Relaxed structures: P-1 HfZrO4(101) [baddeleyite (-101)] on Immm Sr2PdO3(001)

2 cells of HfZrO4(101) on 5 of Sr2PdO3(001), with [010] along [110]; the film is strained by +4.6% and −4.0% in the plane and −0.2% along its normal. The learned potential PET-MAD placed the film on the substrate, for up to three pairs of terminations. DFT then relaxed up to 6 Å on each side of the interface, with the rest of the substrate held and the rest of the film rigid, and the same atoms of each slab alone.

The interface (20 Hf, 140 O, 20 Pd, 40 Sr and 20 Zr atoms), relaxed in r2SCAN+rVV10:
240
Lattice="3.5184 3.9924 0 -10.5551 7.9849 0 0 0 60.48" pbc="T T F"
O -1.757 1.996 7.883
O -5.276 5.989 7.883
O -1.757 5.989 7.883
O -8.794 9.981 7.883
O -5.276 9.981 7.883
Sr -3.522 3.991 8.023
Sr -0.003 3.991 8.023
Sr 3.515 3.991 8.023
Sr -7.04 7.983 8.023
Sr -3.522 7.983 8.023
O -1.766 3.991 9.839
O 1.753 3.991 9.839
O -8.802 7.984 9.839
O -5.284 7.984 9.839
O -1.766 7.984 9.839
Pd -1.757 1.994 9.922
Pd -5.275 5.987 9.922
Pd -1.757 5.987 9.922
Pd -8.794 9.979 9.922
Pd -5.275 9.979 9.922
Sr -3.521 3.992 11.786
Sr -0.003 3.992 11.786
Sr 3.516 3.992 11.786
Sr -7.039 7.984 11.786
Sr -3.521 7.984 11.786
O -1.758 1.995 11.97
O -5.276 5.987 11.97
O -1.758 5.987 11.97
O -8.795 9.98 11.97
O -5.276 9.98 11.97
O 0 0 14.25
O -3.518 3.992 14.25
O 0 3.992 14.25
O -7.037 7.985 14.25
O -3.518 7.985 14.25
Sr -1.759 1.996 14.419
Sr 1.759 1.996 14.419
Sr -5.277 5.989 14.419
Sr -1.759 5.989 14.419
Sr -5.277 9.981 14.419
Pd 0 0 16.299
O 0 1.996 16.299
Pd -3.518 3.992 16.299
Pd 0 3.992 16.299
O -7.037 5.989 16.299
O -3.518 5.989 16.299
O 0 5.989 16.299
Pd -7.037 7.985 16.299
Pd -3.518 7.985 16.299
O -7.037 9.981 16.299
Sr -1.759 1.996 18.178
Sr 1.759 1.996 18.178
Sr -5.277 5.989 18.178
Sr -1.759 5.989 18.178
Sr -5.277 9.981 18.178
O 0 0 18.348
O -3.518 3.992 18.348
O 0 3.992 18.348
O -7.037 7.985 18.348
O -3.518 7.985 18.348
O -1.759 1.996 20.639
O 1.759 1.996 20.639
O -5.277 5.989 20.639
O -1.759 5.989 20.639
O -5.277 9.981 20.639
Sr 0 0 20.809
Sr -3.518 3.993 20.809
Sr 0 3.993 20.809
Sr -7.037 7.985 20.809
Sr -3.518 7.985 20.809
Pd -1.759 1.996 22.688
Pd 1.759 1.996 22.688
O -5.278 3.992 22.688
O -1.759 3.992 22.688
O 1.759 3.992 22.688
Pd -5.277 5.989 22.688
Pd -1.759 5.989 22.688
O -8.796 7.985 22.688
O -5.277 7.985 22.688
Pd -5.277 9.981 22.688
Sr 0 0 24.567
Sr -3.518 3.992 24.567
Sr 0 3.992 24.567
Sr -7.037 7.985 24.567
Sr -3.518 7.985 24.567
O -1.759 1.996 24.737
O 1.759 1.996 24.737
O -5.277 5.989 24.737
O -1.759 5.989 24.737
O -5.277 9.981 24.737
O -3.5 4.025 26.923
O 0.039 0.061 27.019
O -3.554 8.018 26.982
Sr -1.87 6.018 27.128
O -7.004 7.987 27.149
Sr -1.779 1.967 27.227
O 0.049 3.841 27.153
Sr -5.304 5.953 27.202
Sr -8.779 9.966 27.204
Sr -5.254 10.015 27.221
O -0.144 5.938 28.797
Pd -3.487 3.917 28.98
O -3.685 5.973 29.04
O -7.001 9.994 29.05
Pd 0.001 0.026 29.101
Pd -3.523 8.008 29.053
Pd -0.104 3.99 29.173
O -7.114 6.03 29.164
Pd -6.805 8 29.177
O -0.31 2.004 29.385
Sr -1.86 6.116 30.695
Sr -8.8 9.936 30.807
O -3.525 3.731 30.939
Sr -5.087 10.126 31.048
O -3.455 8.036 31.054
O -7.079 11.879 31.092
Sr -5.089 5.737 31.167
Sr -1.795 1.859 31.375
O -6.579 8.011 31.395
O -0.38 4.265 31.468
O -2.799 5.502 32.799
O -8.294 9.29 32.95
Hf -6.458 8.386 33.448
Hf -0.981 4.515 33.462
O -5.535 6.429 33.634
O -0.242 2.53 33.669
O 1.156 4.695 33.853
O -4.299 8.662 33.872
Hf -3.506 6.74 34.136
Hf 1.781 2.709 34.215
O -6.584 10.252 34.428
O -1.231 6.275 34.498
O -2.251 3.551 34.815
O -7.577 7.483 34.847
Zr -1.216 1.831 35.419
Zr -6.517 5.783 35.416
O 1.067 1.416 35.642
O -4.185 5.437 35.599
O 2.515 3.735 35.938
O -2.768 7.736 35.893
Zr -4.008 3.371 35.989
Zr -9.348 7.312 35.989
O 0.608 5.734 36.649
O -4.718 9.69 36.632
O -0.287 3.121 36.803
O -5.596 7.071 36.811
Hf 1.664 2.421 37.476
Hf -3.61 6.423 37.452
O -2.754 4.471 37.636
O -8.045 8.435 37.631
O -1.451 6.663 37.835
O -6.742 10.629 37.851
Hf -0.624 4.7 38.02
Hf -5.914 8.665 38.025
O 1.346 4.016 38.659
O -3.931 8.009 38.659
O 0.444 1.379 38.776
O -4.833 5.372 38.776
Zr -3.703 3.773 39.484
Zr -8.981 7.766 39.484
O -1.428 3.365 39.582
O -6.706 7.357 39.582
O -0.032 5.701 39.871
O -5.309 9.693 39.871
Zr -1.277 1.299 39.969
Zr -6.554 5.291 39.969
O -1.907 7.686 40.673
O -7.185 11.678 40.673
O -2.809 5.05 40.792
O -8.087 9.042 40.792
Hf -0.84 4.354 41.407
Hf -6.117 8.346 41.407
O 0.002 2.396 41.597
O -5.276 6.388 41.597
O 1.29 4.6 41.816
O -3.988 8.592 41.816
Hf 2.13 2.644 42.007
Hf -3.147 6.637 42.007
O -1.177 5.942 42.62
O -6.455 9.934 42.62
O -2.079 3.305 42.736
O -7.357 7.297 42.736
Zr -0.949 1.706 43.445
Zr -6.227 5.699 43.445
O -3.952 5.29 43.543
O -9.229 9.282 43.543
O 2.722 3.634 43.832
O -2.555 7.626 43.832
Zr -3.8 3.224 43.93
Zr -9.078 7.216 43.93
O 0.847 5.619 44.634
O -4.43 9.611 44.634
O -0.055 2.983 44.753
O -5.333 6.975 44.753
Hf 1.914 2.287 45.368
Hf -3.363 6.279 45.368
O -2.521 4.321 45.558
O -7.799 8.313 45.558
O -1.234 6.525 45.777
O -6.511 10.517 45.777
Hf -0.393 4.569 45.968
Hf -5.671 8.562 45.968
O 1.577 3.875 46.581
O -3.7 7.867 46.581
O 0.675 1.237 46.697
O -4.603 5.23 46.697
O -1.2 3.221 47.472
Zr -3.442 3.669 47.457
O -6.477 7.213 47.472
Zr -8.72 7.661 47.457
O 0.234 5.565 47.786
O -5.044 9.558 47.786
Zr -1.009 1.148 47.885
Zr -6.286 5.14 47.885
O -2.525 5.109 48.594
O -7.802 9.101 48.594
O -1.569 7.639 48.725
O -6.847 11.632 48.725
Hf -0.618 4.268 49.247
Hf -5.896 8.26 49.247
O 0.209 2.349 49.545
O -5.068 6.342 49.545
O 1.542 4.461 49.793
O -3.736 8.454 49.793
Hf -2.944 6.466 50.08
Hf -8.221 10.459 50.08
O -2.081 3.123 50.225
O -7.359 7.116 50.225
O -0.99 5.644 50.671
O -6.267 9.637 50.671
Zr -0.799 1.498 51.247
Zr -6.076 5.49 51.247
O -3.857 5.254 51.508
O -9.134 9.246 51.508
Zr -3.539 3.19 51.565
Zr -8.817 7.183 51.565
O 3.057 3.572 51.72
O -2.221 7.564 51.72
O -2.121 2.201 52.593
O -7.398 6.193 52.593

The strained slab of P-1 HfZrO4(101) [baddeleyite (-101)] alone (20 Hf, 80 O and 20 Zr atoms), relaxed in r2SCAN+rVV10:
120
Lattice="3.5184 3.9924 0 -10.5551 7.9849 0 0 0 33.6" pbc="T T F"
O -2.485 5.607 6.907
O -7.759 9.602 6.91
O -0.252 2.516 7.804
O -5.529 6.507 7.804
Hf -1.085 4.511 7.854
Hf -6.362 8.503 7.856
O 1.062 4.643 8.027
O -4.214 8.636 8.027
Hf 1.735 2.668 8.24
Hf -3.542 6.66 8.24
O -2.43 3.393 8.876
O -7.709 7.383 8.874
O -1.392 5.852 9.209
O -6.668 9.84 9.214
Zr -1.254 1.76 9.53
Zr -6.532 5.752 9.531
O 1.039 1.389 9.719
O -4.238 5.381 9.719
O 2.494 3.719 9.986
O -2.784 7.711 9.987
Zr -4.026 3.35 10.233
Zr -9.303 7.342 10.233
O -0.284 3.155 10.861
O 0.697 5.786 10.921
O -5.562 7.148 10.861
O -4.579 9.78 10.923
Hf 1.656 2.441 11.562
Hf -3.621 6.434 11.562
O -2.776 4.467 11.748
O -8.054 8.459 11.748
O -1.481 6.66 12.022
O -6.758 10.653 12.023
Hf -0.624 4.69 12.139
Hf -5.901 8.683 12.139
O 1.345 4.013 12.78
O -3.932 8.005 12.78
O 0.443 1.376 12.896
O -4.834 5.368 12.896
Zr -3.704 3.77 13.605
Zr -8.982 7.762 13.605
O -1.429 3.361 13.703
O -6.707 7.353 13.703
O -0.032 5.697 13.992
O -5.31 9.69 13.992
Zr -1.278 1.295 14.09
Zr -6.555 5.287 14.09
O -1.908 7.682 14.794
O -7.185 11.675 14.794
O -2.81 5.046 14.913
O -8.088 9.039 14.913
Hf -0.841 4.35 15.528
Hf -6.118 8.343 15.528
O 0.001 2.392 15.718
O -5.276 6.385 15.718
O 1.289 4.596 15.937
O -3.988 8.589 15.937
Hf 2.129 2.641 16.128
Hf -3.148 6.633 16.128
O -1.178 5.938 16.74
O -6.455 9.931 16.74
O -2.08 3.301 16.857
O -7.357 7.294 16.857
Zr -0.95 1.703 17.565
Zr -6.228 5.695 17.565
O -3.953 5.286 17.663
O -9.23 9.279 17.663
O 2.722 3.63 17.952
O -2.556 7.623 17.952
Zr -3.801 3.22 18.051
Zr -9.079 7.213 18.051
O 0.846 5.615 18.755
O -4.431 9.608 18.755
O -0.056 2.979 18.874
O -5.333 6.972 18.874
Hf 1.914 2.283 19.489
Hf -3.364 6.276 19.489
O -2.522 4.317 19.679
O -7.8 8.31 19.679
O -1.234 6.521 19.897
O -6.512 10.514 19.897
Hf -0.394 4.566 20.088
Hf -5.671 8.558 20.088
O 1.576 3.871 20.701
O -3.701 7.864 20.701
O 0.674 1.234 20.818
O -4.603 5.226 20.818
O -1.2 3.217 21.593
Zr -3.443 3.665 21.578
O -6.478 7.21 21.593
Zr -8.72 7.658 21.578
O 0.233 5.562 21.907
O -5.045 9.554 21.907
Zr -1.009 1.144 22.006
Zr -6.287 5.137 22.006
O -2.525 5.105 22.715
O -7.803 9.098 22.715
O -1.57 7.636 22.846
O -6.848 11.628 22.846
Hf -0.619 4.264 23.368
Hf -5.897 8.257 23.368
O 0.208 2.346 23.666
O -5.069 6.338 23.666
O 1.541 4.458 23.914
O -3.736 8.45 23.914
Hf -2.945 6.463 24.201
Hf -8.222 10.455 24.201
O -2.082 3.12 24.346
O -7.359 7.112 24.346
O -0.991 5.641 24.792
O -6.268 9.633 24.792
Zr -0.8 1.495 25.367
Zr -6.077 5.487 25.367
O -3.857 5.25 25.629
O -9.135 9.243 25.629
Zr -3.54 3.187 25.686
Zr -8.817 7.179 25.686
O 3.056 3.568 25.841
O -2.221 7.561 25.841
O -2.121 2.197 26.714
O -7.399 6.189 26.714

The interface (20 Hf, 140 O, 20 Pd, 40 Sr and 20 Zr atoms), relaxed in r2SCAN+rVV10:
240
Lattice="3.5184 3.9924 0 -10.5551 7.9849 0 0 0 60.48" pbc="T T F"
O -1.757 1.996 7.882
O -5.276 5.989 7.882
O -1.757 5.989 7.882
O -8.794 9.981 7.882
O -5.276 9.981 7.882
Sr -3.522 3.991 8.021
Sr -0.003 3.991 8.021
Sr 3.515 3.991 8.021
Sr -7.04 7.983 8.021
Sr -3.522 7.983 8.021
O -1.766 3.991 9.838
O 1.753 3.991 9.838
O -8.802 7.984 9.838
O -5.284 7.984 9.838
O -1.766 7.984 9.838
Pd -1.757 1.994 9.921
Pd -5.275 5.987 9.921
Pd -1.757 5.987 9.921
Pd -8.794 9.979 9.921
Pd -5.275 9.979 9.921
Sr -3.521 3.992 11.785
Sr -0.003 3.992 11.785
Sr 3.516 3.992 11.785
Sr -7.039 7.984 11.785
Sr -3.521 7.984 11.785
O -1.758 1.995 11.969
O -5.276 5.987 11.969
O -1.758 5.987 11.969
O -8.795 9.98 11.969
O -5.276 9.98 11.969
O 0 0 14.248
O -3.518 3.992 14.248
O 0 3.992 14.248
O -7.037 7.985 14.248
O -3.518 7.985 14.248
Sr -1.759 1.996 14.418
Sr 1.759 1.996 14.418
Sr -5.277 5.989 14.418
Sr -1.759 5.989 14.418
Sr -5.277 9.981 14.418
Pd 0 0 16.297
O 0 1.996 16.297
Pd -3.518 3.992 16.297
Pd 0 3.992 16.297
O -7.037 5.989 16.297
O -3.518 5.989 16.297
O 0 5.989 16.297
Pd -7.037 7.985 16.297
Pd -3.518 7.985 16.297
O -7.037 9.981 16.297
Sr -1.759 1.996 18.177
Sr 1.759 1.996 18.177
Sr -5.277 5.989 18.177
Sr -1.759 5.989 18.177
Sr -5.277 9.981 18.177
O 0 0 18.346
O -3.518 3.992 18.346
O 0 3.992 18.346
O -7.037 7.985 18.346
O -3.518 7.985 18.346
O -1.759 1.996 20.638
O 1.759 1.996 20.638
O -5.277 5.989 20.638
O -1.759 5.989 20.638
O -5.277 9.981 20.638
Sr 0 0 20.808
Sr -3.518 3.993 20.808
Sr 0 3.993 20.808
Sr -7.037 7.985 20.808
Sr -3.518 7.985 20.808
Pd -1.759 1.996 22.687
Pd 1.759 1.996 22.687
O -5.278 3.992 22.687
O -1.759 3.992 22.687
O 1.759 3.992 22.687
Pd -5.277 5.989 22.687
Pd -1.759 5.989 22.687
O -8.796 7.985 22.687
O -5.277 7.985 22.687
Pd -5.277 9.981 22.687
Sr 0 0 24.566
Sr -3.518 3.992 24.566
Sr 0 3.992 24.566
Sr -7.037 7.985 24.566
Sr -3.518 7.985 24.566
O -1.759 1.996 24.736
O 1.759 1.996 24.736
O -5.277 5.989 24.736
O -1.759 5.989 24.736
O -5.277 9.981 24.736
O -3.546 4.028 26.922
O 0.006 3.932 26.97
O -7.035 7.95 27.011
O -0.02 0.027 27.118
Sr -1.778 2.025 27.156
Sr -5.29 6.004 27.229
Sr -1.798 5.966 27.166
O -3.518 8.032 27.157
Sr -8.775 9.96 27.212
Sr -5.248 9.994 27.241
O -0.082 5.967 28.919
Pd -3.556 4.001 28.985
Pd 0.011 3.954 29.031
Pd 3.361 4.014 29.142
O -3.68 6.007 29.133
Pd -6.966 8.019 29.085
O -6.991 10.013 29.06
O 0.228 1.966 29.168
Pd -3.365 7.969 29.189
O -7.005 5.994 29.298
Sr -1.834 2.141 30.781
O -3.546 3.975 30.941
Sr -1.743 5.756 30.922
O 0.006 3.957 31.046
Sr -5.269 10.242 30.956
Sr -5.256 6.099 31.132
O -6.885 8.151 31.071
Sr -8.811 9.838 31.136
O 3.227 4 31.355
O -3.129 7.711 31.394
O -7.451 5.661 32.914
O -2.031 1.705 33.014
Zr -2.83 7.92 33.448
Zr 2.677 4.096 33.462
O -4.189 3.587 33.613
O -9.253 7.677 33.582
O -2.422 5.762 33.651
O -7.659 9.938 33.757
Zr -0.195 5.661 34.111
Zr -5.497 9.71 34.172
O -4.672 7.736 34.376
O 0.778 3.802 34.479
O -5.476 5.251 34.822
O -0.067 1.299 34.871
Hf -3.397 4.68 35.187
Hf -8.594 8.715 35.282
O -2.539 2.71 35.554
O -7.816 6.674 35.596
O -1.186 4.889 35.836
O -6.472 8.854 35.876
Hf -0.338 2.964 36.004
Hf -5.655 6.885 35.999
O -3.635 6.32 36.44
O 1.651 2.307 36.555
O -9.82 7.628 36.749
O -4.555 3.66 36.76
O -1.168 1.65 37.549
Zr 0.076 6.069 37.476
Zr -5.206 10.033 37.511
O -6.462 5.616 37.568
O 0.267 3.971 37.822
O -5.014 7.924 37.816
Zr 2.523 3.576 37.906
Zr -2.766 7.535 37.884
O -1.622 5.977 38.647
O -6.899 9.969 38.647
O -2.524 3.341 38.766
O -7.801 7.333 38.766
Hf -0.555 2.645 39.381
Hf -5.832 6.637 39.381
O 0.287 0.686 39.571
O -4.99 4.679 39.571
O 1.575 2.89 39.79
O -3.702 6.883 39.79
Hf -2.862 4.927 39.981
Hf -8.139 8.92 39.981
O -0.892 4.232 40.594
O -6.169 8.225 40.594
O -1.794 1.595 40.711
O -7.071 5.588 40.711
Zr 2.854 3.989 41.419
Zr -2.423 7.982 41.419
O -3.666 3.58 41.517
O -8.944 7.573 41.517
O -2.27 5.917 41.806
O -7.547 9.909 41.806
Zr 0.003 5.507 41.904
Zr -5.274 9.499 41.904
O 1.132 3.909 42.608
O -4.145 7.902 42.608
O 0.23 1.274 42.727
O -5.047 5.266 42.727
Hf -3.078 4.57 43.342
Hf -8.355 8.562 43.342
O -2.236 2.612 43.532
O -7.514 6.604 43.532
O -0.948 4.816 43.751
O -6.226 8.808 43.751
Hf -0.108 2.86 43.942
Hf -5.385 6.853 43.942
O 1.862 2.165 44.555
O -3.415 6.158 44.555
O -4.317 3.521 44.671
O -9.595 7.513 44.671
Zr 0.331 5.915 45.38
Zr -4.946 9.907 45.38
O -0.912 1.513 45.478
O -6.19 5.506 45.478
O 0.484 3.85 45.766
O -4.793 7.842 45.766
Zr 2.758 3.44 45.865
Zr -2.52 7.432 45.865
O -1.391 5.835 46.569
O -6.668 9.827 46.569
O -2.293 3.199 46.688
O -7.571 7.191 46.688
Hf -0.327 2.521 47.33
Hf -5.605 6.513 47.33
O -4.746 4.543 47.454
O -10.023 8.535 47.454
O 1.83 2.741 47.715
O -3.447 6.733 47.715
Hf -2.6 4.772 47.914
Hf -7.878 8.765 47.914
O -1.634 1.429 48.561
O -0.659 4.071 48.598
O -6.911 5.421 48.561
O -5.936 8.064 48.598
Zr 3.083 3.857 49.24
Zr -2.194 7.85 49.24
O -3.432 3.487 49.482
O -8.71 7.479 49.482
O -1.994 5.819 49.759
O -7.271 9.812 49.759
Zr 0.305 5.451 49.945
Zr -4.972 9.444 49.945
O 0.438 1.313 50.316
O -4.84 5.306 50.316
O 1.465 3.812 50.588
O -3.813 7.804 50.588
Hf -2.692 4.542 51.24
Hf -7.969 8.534 51.24
O -2.008 2.57 51.466
O -7.285 6.562 51.466
Hf 0.134 2.709 51.631
Hf -5.143 6.702 51.631
O -0.696 4.701 51.674
O -5.973 8.693 51.674
O -3.736 5.608 52.581
O -9.013 9.6 52.581

The strained slab of P-1 HfZrO4(101) [baddeleyite (-101)] alone (20 Hf, 80 O and 20 Zr atoms), relaxed in r2SCAN+rVV10:
120
Lattice="3.5184 3.9924 0 -10.5551 7.9849 0 0 0 33.6" pbc="T T F"
O 1.168 5.022 6.901
O -4.109 9.015 6.901
O -4.014 3.647 7.785
O -9.291 7.639 7.785
Zr 2.583 4.031 7.927
Zr -2.695 8.023 7.926
O -2.377 5.957 7.987
O -7.654 9.95 7.987
Zr -0.157 5.717 8.236
Zr -5.434 9.709 8.236
O 0.038 1.589 8.806
O -5.24 5.582 8.807
O 1.133 4.11 9.282
O -4.145 8.102 9.281
Hf -3.286 4.744 9.415
Hf -8.563 8.737 9.415
O -2.494 2.759 9.696
O -7.772 6.752 9.696
O -1.163 4.87 9.948
O -6.44 8.862 9.947
Hf -0.341 2.947 10.239
Hf -5.619 6.94 10.239
O -4.668 3.574 10.754
O -9.946 7.566 10.753
O 1.567 2.11 10.891
O -3.71 6.103 10.89
Zr 0.049 6.068 11.6
Zr -5.229 10.061 11.6
O -1.186 1.653 11.694
O -6.463 5.646 11.694
Zr 2.483 3.553 12.028
O 0.244 3.997 12.013
Zr -2.794 7.545 12.028
O -5.033 7.99 12.013
O -1.631 5.981 12.781
O -6.909 9.974 12.781
O -2.534 3.345 12.9
O -7.811 7.338 12.9
Hf -0.564 2.649 13.515
Hf -5.842 6.642 13.515
O 0.278 0.691 13.705
O -5 4.684 13.705
O 1.565 2.895 13.923
O -3.712 6.888 13.923
Hf -2.872 4.932 14.114
Hf -8.149 8.925 14.114
O -0.902 4.237 14.727
O -6.179 8.23 14.727
O -1.804 1.6 14.844
O -7.081 5.593 14.844
Zr 2.845 3.994 15.552
Zr -2.433 7.987 15.552
O -3.676 3.585 15.65
O -8.954 7.578 15.65
O -2.28 5.922 15.939
O -7.557 9.914 15.939
Zr -0.006 5.512 16.038
Zr -5.284 9.504 16.038
O 1.123 3.914 16.742
O -4.155 7.907 16.742
O 0.221 1.278 16.86
O -5.057 5.271 16.86
Hf -3.087 4.574 17.476
Hf -8.365 8.567 17.476
O -2.246 2.616 17.666
O -7.523 6.609 17.666
O -0.958 4.82 17.884
O -6.235 8.813 17.884
Hf -0.118 2.865 18.075
Hf -5.395 6.857 18.075
O 1.853 2.17 18.688
O -3.425 6.162 18.688
O -4.327 3.525 18.805
O -9.604 7.518 18.805
Zr 0.321 5.92 19.513
Zr -4.956 9.912 19.513
O -0.922 1.518 19.611
O -6.2 5.511 19.611
O 0.475 3.855 19.9
O -4.803 7.847 19.9
Zr 2.748 3.445 19.998
Zr -2.53 7.437 19.998
O -1.401 5.839 20.703
O -6.678 9.832 20.703
O -2.303 3.204 20.821
O -7.58 7.196 20.821
Hf -0.337 2.526 21.463
Hf -5.615 6.518 21.463
O -4.756 4.548 21.588
O -10.033 8.54 21.588
O 1.821 2.746 21.848
O -3.457 6.738 21.848
Hf -2.61 4.777 22.047
Hf -7.887 8.77 22.047
O -1.643 1.433 22.695
O -0.668 4.076 22.731
O -6.921 5.426 22.695
O -5.946 8.069 22.731
Zr 3.074 3.862 23.374
Zr -2.204 7.854 23.374
O -3.442 3.491 23.615
O -8.719 7.484 23.615
O -2.003 5.824 23.893
O -7.281 9.817 23.893
Zr 0.296 5.456 24.078
Zr -4.982 9.448 24.078
O 0.428 1.318 24.45
O -4.849 5.311 24.45
O 1.455 3.817 24.721
O -3.822 7.809 24.721
Hf -2.702 4.547 25.374
Hf -7.979 8.539 25.374
O -2.018 2.574 25.6
O -7.295 6.567 25.6
Hf 0.124 2.714 25.764
O -0.706 4.705 25.807
Hf -5.153 6.706 25.764
O -5.983 8.698 25.807
O -3.745 5.612 26.715
O -9.023 9.605 26.715
